Relaxed point defects in MgRu2O6 (P42/mnm)

Each is one defect in a periodic cell, named by the atoms that it adds and removes. Nearby atoms may have rearranged, and its site needn't be the most stable one. Unless it was free, the lattice is the bulk crystal's, which may come from another functional.

One interstitial Ar atom (ArMg8O48Ru16), relaxed in r2SCAN with the lattice free:
73
Lattice="0.0001 -9.0534 0 -4.7509 -4.5266 9.0739 -19.0036 0.0003 18.1479" pbc="T T T"
Mg 0.002 -0.051 -0.002
O -1.009 -8.188 1.505
O -0.911 -3.553 1.578
O -1.515 -5.865 2.893
Mg -2.376 -6.817 4.532
O -3.93 -5.421 4.532
Mg -2.399 -2.33 4.532
O -3.925 -1.02 4.532
Ru -4.688 -9.088 6.081
Ru -4.697 -4.563 6.126
O -3.257 -3.277 6.129
O -6.237 -1.269 6.12
O -3.234 -7.806 6.156
O -6.246 -5.749 6.204
O -5.647 -8.077 7.466
O -5.605 -3.536 7.48
Ru -7.133 -2.316 7.477
Ru -7.17 -6.821 7.581
O -6.355 -10.469 9.021
O -7.946 -3.189 9.022
Mg -4.797 -9.071 9.053
O -7.938 -7.71 9.125
O -6.328 -5.933 9.083
Ru -7.14 -11.385 10.563
O -8.602 -10.064 10.625
Ru -7.138 -6.795 10.629
O -8.61 -5.545 10.632
O -10.356 -8.063 10.658
O -10.398 -3.55 10.672
O -10.997 -10.275 11.933
O -7.985 -12.333 11.982
Ru -9.448 -9.09 12.012
O -8.008 -7.803 12.008
O -10.988 -5.795 12.017
Ru -9.439 -4.562 12.056
O -9.882 -12.704 13.606
Mg -11.817 -9.484 13.606
O -10.327 -8.196 13.606
Mg -11.887 -6.645 13.606
O -13.481 -5.389 13.606
Ar -12.037 -2.991 13.606
O -13.66 -0.94 13.606
O -12.714 -7.888 15.071
Ru -14.346 -9.085 15.179
O -15.771 -5.845 15.156
Ru -14.325 -4.581 15.19
O -15.768 -1.338 15.244
O -12.995 -3.352 15.618
O -13.447 -5.682 16.528
O -13.393 -10.021 16.578
O -15.164 -8.08 16.559
Ru -16.64 -6.795 16.582
O -15.262 -3.661 16.633
Ru -16.641 -2.331 16.648
O -17.44 -7.71 18.086
O -15.83 -5.933 18.128
Mg -14.251 -4.577 18.139
O -15.857 -10.469 18.19
Mg -14.299 -9.071 18.159
O -17.447 -3.189 18.19
Ru -16.672 -6.821 19.63
Ru -16.634 -11.369 19.734
O -18.144 -5.494 19.707
O -18.197 -10.209 19.757
O -17.746 -7.879 20.668
O -20.522 -10.372 21.129
Ru -19.075 -9.108 21.095
Ru -19.097 -4.558 21.106
O -17.465 -12.415 21.214
O -19.812 -8.186 22.68
O -19.892 -3.681 22.68
O -22.863 -10.072 25.653
O -22.855 -5.537 25.66
